Relaxed structures: R-3m CuRhO2(10-14) on Fd-3m Ag2MoO4(110)

3 cells of CuRhO2(10-14) on 1 of Ag2MoO4(110), with [20-2-1] along [1-10]; the film is strained by +0.3% and −2.6% in the plane and +2.2% along its normal. The learned potential PET-MAD placed the film on the substrate, for up to three pairs of terminations. DFT then relaxed up to 6 Å on each side of the interface, with the rest of the substrate held and the rest of the film rigid, and the same atoms of each slab alone.

The interface (24 Ag, 30 Cu, 12 Mo, 108 O and 30 Rh atoms), relaxed in r2SCAN+rVV10:
204
Lattice="6.5335 0 0 0 9.2398 0 0 0 56" pbc="T T F"
O 3.537 0.597 6.702
O 6.444 1.494 6.737
Ag 0.499 8.697 7.029
O 2.169 7.411 7.414
O 5.073 7.754 7.925
Mo 3.467 8.62 7.882
Ag 1.746 5.443 8.139
Mo 6.421 2.376 8.24
Ag 4.962 5.599 8.218
O 4.995 3.45 8.272
O 1.385 3.336 8.375
O 3.138 0.175 9.428
O 6.346 1.226 9.619
Ag 3.24 3.157 9.831
Ag 0.044 8.08 9.89
O 3.298 6.015 10.022
O 0.1 5.686 10.056
Ag 1.703 1.15 11.309
Ag 4.725 1.185 11.382
O 5.084 3.622 11.386
O 1.455 3.544 11.462
Mo 0.025 4.615 11.461
Mo 3.267 6.988 11.486
O 1.788 7.989 11.526
O 4.724 8.011 11.535
O 0 5.648 12.898
O 3.267 5.902 12.898
Ag 3.267 3.465 13.078
Ag 0 8.085 13.078
O 3.267 1.028 13.257
O 0 1.282 13.257
Mo 3.267 0 14.711
Mo 0 2.31 14.711
O 1.454 3.338 14.711
O 5.079 3.338 14.711
Ag 1.633 5.775 14.711
Ag 4.9 5.775 14.711
O 1.813 8.212 14.711
O 4.721 8.212 14.711
O 3.267 1.028 16.165
O 0 1.282 16.165
Ag 3.267 3.465 16.345
Ag 0 8.085 16.345
O 0 5.648 16.524
O 3.267 5.902 16.524
Ag 1.633 1.155 17.978
Ag 4.9 1.155 17.978
O 1.454 3.592 17.978
O 5.079 3.592 17.978
Mo 0 4.62 17.978
Mo 3.267 6.93 17.978
O 1.813 7.958 17.978
O 4.721 7.958 17.978
O 0 5.648 19.432
O 3.267 5.902 19.432
Ag 3.267 3.465 19.611
Ag 0 8.085 19.611
O 3.267 1.028 19.791
O 0 1.282 19.791
O 5.104 3.373 21.076
O 4.668 8.162 21.147
Ag 1.429 5.73 21.186
Mo 3.267 9.238 21.239
Mo 6.496 2.271 21.271
Ag 5.024 5.786 21.268
O 1.778 8.273 21.264
O 1.462 3.241 21.365
O 6.327 1.186 22.645
O 3.153 5.854 22.624
O 3.33 1.006 22.714
Ag 3.366 3.387 22.832
Ag 0.082 7.939 22.891
O 5.491 3.912 23.732
O 0.899 5.756 23.924
O 4.662 7.638 24.04
Mo 3.14 6.773 24.178
Ag 4.602 0.841 24.459
O 1.519 3.017 24.548
O 1.996 8.126 24.462
Mo 0.315 4.316 24.746
Ag 1.761 0.766 25.625
O 3.293 5.647 25.555
Ag 3.429 3.147 25.714
O 5.95 0.718 26.108
O 5.484 3.769 26.237
O 0.876 5.131 26.537
O 5.426 6.969 26.458
Rh 6.089 8.419 27.331
Rh 6.031 2.201 27.432
Cu 2.434 5.408 27.379
Rh 5.731 5.372 27.461
Cu 1.927 2.229 27.844
Cu 1.952 8.461 27.849
O 3.909 5.4 28.445
O 3.692 2.278 28.453
O 3.687 8.454 28.5
O 6 3.775 28.747
O 5.96 0.65 28.755
O 6.045 6.917 28.774
Rh 4.204 0.739 29.673
Rh 4.232 3.805 29.684
Rh 4.256 6.937 29.705
Cu 0.926 0.698 29.791
Cu 0.944 3.791 29.796
Cu 0.995 6.912 29.788
O 2.472 0.751 30.753
O 2.485 3.831 30.751
O 2.515 6.904 30.758
O 4.669 2.284 30.971
O 4.696 5.354 30.974
O 4.674 8.469 30.991
Rh 2.914 2.288 32.011
Cu 6.184 2.295 31.989
Rh 2.927 5.366 32.011
Cu 6.197 5.35 31.989
Rh 2.917 8.452 32.015
Cu 6.184 8.47 32.003
O 1.157 2.291 33.029
O 1.157 5.371 33.029
O 1.157 8.451 33.029
O 3.32 0.747 33.29
O 3.32 3.827 33.29
O 3.32 6.907 33.29
Rh 1.553 0.749 34.313
Cu 4.821 0.746 34.311
Rh 1.553 3.829 34.313
Cu 4.821 3.826 34.311
Rh 1.553 6.909 34.313
Cu 4.821 6.906 34.311
O 6.32 0.751 35.337
O 6.32 3.831 35.337
O 6.32 6.911 35.337
O 1.949 2.287 35.598
O 1.949 5.367 35.598
O 1.949 8.447 35.598
Rh 0.182 2.289 36.621
Cu 3.45 2.286 36.618
Rh 0.182 5.369 36.621
Cu 3.45 5.366 36.618
Rh 0.182 8.449 36.621
Cu 3.45 8.446 36.618
O 4.949 2.291 37.644
O 4.949 5.371 37.644
O 4.949 8.451 37.644
O 0.578 0.747 37.905
O 0.578 3.827 37.905
O 0.578 6.907 37.905
Cu 2.079 0.746 38.926
Rh 5.345 0.749 38.929
Cu 2.079 3.826 38.926
Rh 5.345 3.829 38.929
Cu 2.079 6.906 38.926
Rh 5.345 6.909 38.929
O 3.578 0.751 39.952
O 3.578 3.831 39.952
O 3.578 6.911 39.952
O 5.741 2.287 40.213
O 5.741 5.367 40.213
O 5.741 8.447 40.213
Cu 0.708 2.286 41.234
Rh 3.974 2.289 41.236
Cu 0.708 5.366 41.234
Rh 3.974 5.369 41.236
Cu 0.708 8.446 41.234
Rh 3.974 8.449 41.236
O 2.207 2.291 42.26
O 2.207 5.371 42.26
O 2.207 8.451 42.26
O 4.37 0.747 42.521
O 4.37 3.827 42.521
O 4.37 6.907 42.521
Rh 2.603 0.749 43.544
Cu 5.871 0.746 43.542
Rh 2.603 3.829 43.544
Cu 5.871 3.826 43.542
Rh 2.603 6.909 43.544
Cu 5.871 6.906 43.542
O 0.841 0.748 44.566
O 0.841 3.828 44.566
O 0.841 6.907 44.566
O 3.033 2.289 44.795
O 3.033 5.369 44.795
O 3.033 8.449 44.795
Cu 4.601 2.288 45.739
Cu 4.601 5.368 45.739
Cu 4.601 8.448 45.739
Rh 1.291 2.287 45.874
Rh 1.291 5.367 45.874
Rh 1.291 8.447 45.874
O 6.083 2.286 46.802
O 6.083 5.366 46.802
O 6.083 8.446 46.802
O 1.78 0.746 47.061
O 1.78 3.826 47.061
O 1.78 6.906 47.061
Cu 3.523 0.746 47.533
Cu 3.523 3.826 47.533
Cu 3.523 6.906 47.533
Rh 5.808 0.746 48.159
Rh 5.808 3.826 48.159
Rh 5.808 6.906 48.159
O 5.743 2.287 49.252
O 5.743 5.367 49.252
O 5.743 8.447 49.252

The strained slab of R-3m CuRhO2(10-14) alone (30 Cu, 60 O and 30 Rh atoms), relaxed in r2SCAN+rVV10:
120
Lattice="6.5335 0 0 0 9.2398 0 0 0 36" pbc="T T F"
O 6.226 0.714 6.534
O 6.226 3.793 6.534
O 6.226 6.873 6.534
Rh 6.197 2.253 7.602
Rh 6.197 5.333 7.602
Rh 6.197 8.413 7.602
Cu 1.962 2.255 8.23
Cu 1.962 5.335 8.23
Cu 1.962 8.415 8.23
O 3.716 2.254 8.712
O 3.716 5.334 8.712
O 3.716 8.414 8.712
O 5.936 0.714 8.968
O 5.936 3.793 8.968
O 5.936 6.873 8.968
Rh 4.197 0.714 9.907
Rh 4.197 3.794 9.907
Rh 4.197 6.874 9.907
Cu 0.893 0.714 10.026
Cu 0.893 3.794 10.026
Cu 0.893 6.874 10.026
O 2.452 0.715 10.988
O 2.452 3.795 10.988
O 2.452 6.875 10.988
O 4.652 2.254 11.203
O 4.652 5.334 11.203
O 4.652 8.414 11.203
Rh 2.892 2.255 12.238
Cu 6.162 2.256 12.215
Rh 2.892 5.335 12.238
Cu 6.162 5.336 12.215
Rh 2.892 8.415 12.238
Cu 6.162 8.416 12.215
O 1.131 2.259 13.253
O 1.131 5.338 13.253
O 1.131 8.418 13.253
O 3.294 0.714 13.514
O 3.294 3.794 13.514
O 3.294 6.874 13.514
Rh 1.527 0.716 14.538
Cu 4.795 0.714 14.535
Rh 1.527 3.796 14.538
Cu 4.795 3.794 14.535
Rh 1.527 6.876 14.538
Cu 4.795 6.874 14.535
O 6.294 0.719 15.561
O 6.294 3.798 15.561
O 6.294 6.878 15.561
O 1.923 2.254 15.822
O 1.923 5.334 15.822
O 1.923 8.414 15.822
Rh 0.156 2.256 16.846
Cu 3.424 2.254 16.843
Rh 0.156 5.336 16.846
Cu 3.424 5.334 16.843
Rh 0.156 8.416 16.846
Cu 3.424 8.414 16.843
O 4.923 2.259 17.869
O 4.923 5.338 17.869
O 4.923 8.418 17.869
O 0.552 0.714 18.13
O 0.552 3.794 18.13
O 0.552 6.874 18.13
Cu 2.053 0.714 19.151
Rh 5.319 0.716 19.153
Cu 2.053 3.794 19.151
Rh 5.319 3.796 19.153
Cu 2.053 6.874 19.151
Rh 5.319 6.876 19.153
O 3.552 0.719 20.177
O 3.552 3.798 20.177
O 3.552 6.878 20.177
O 5.715 2.254 20.438
O 5.715 5.334 20.438
O 5.715 8.414 20.438
Cu 0.682 2.254 21.459
Rh 3.948 2.256 21.461
Cu 0.682 5.334 21.459
Rh 3.948 5.336 21.461
Cu 0.682 8.414 21.459
Rh 3.948 8.416 21.461
O 2.181 2.259 22.485
O 2.181 5.338 22.485
O 2.181 8.418 22.485
O 4.344 0.714 22.746
O 4.344 3.794 22.746
O 4.344 6.874 22.746
Rh 2.577 0.716 23.769
Cu 5.845 0.714 23.767
Rh 2.577 3.796 23.769
Cu 5.845 3.794 23.767
Rh 2.577 6.876 23.769
Cu 5.845 6.874 23.767
O 0.815 0.715 24.791
O 0.815 3.795 24.791
O 0.815 6.875 24.791
O 3.007 2.257 25.02
O 3.007 5.337 25.02
O 3.007 8.417 25.02
Cu 4.575 2.256 25.964
Cu 4.575 5.336 25.964
Cu 4.575 8.416 25.964
Rh 1.265 2.255 26.099
Rh 1.265 5.335 26.099
Rh 1.265 8.414 26.099
O 6.057 2.254 27.026
O 6.057 5.334 27.026
O 6.057 8.414 27.026
O 1.754 0.714 27.286
O 1.754 3.793 27.286
O 1.754 6.873 27.286
Cu 3.497 0.714 27.757
Cu 3.497 3.794 27.757
Cu 3.497 6.874 27.757
Rh 5.782 0.714 28.384
Rh 5.782 3.794 28.384
Rh 5.782 6.874 28.384
O 5.717 2.255 29.476
O 5.717 5.335 29.476
O 5.717 8.415 29.476
